Relaxed crystal structures

Sr3ZnAs2O9 (P-3m1), relaxed in r2SCAN:
{"group": "P-3m1", "cell": {"a": 5.443, "c": 6.699}, "sites": [["Sr", "1a", 0, 0, 0], ["Sr", "2d", "1/3", "2/3", 0.3321], ["Zn", "1b", 0, 0, 0.5], ["As", "2d", "1/3", "2/3", 0.8232], ["O", "3e", 0.5, 0, 0], ["O", "6i", 0.1747, 0.8253, 0.6824]]}

Sr3ZnAs2O9 (P-3m1), relaxed in r2SCANh:
{"group": "P-3m1", "cell": {"a": 5.421, "c": 6.676}, "sites": [["Sr", "1a", 0, 0, 0], ["Sr", "2d", "1/3", "2/3", 0.3331], ["Zn", "1b", 0, 0, 0.5], ["As", "2d", "1/3", "2/3", 0.8242], ["O", "3e", 0.5, 0, 0], ["O", "6i", 0.175, 0.825, 0.6833]]}
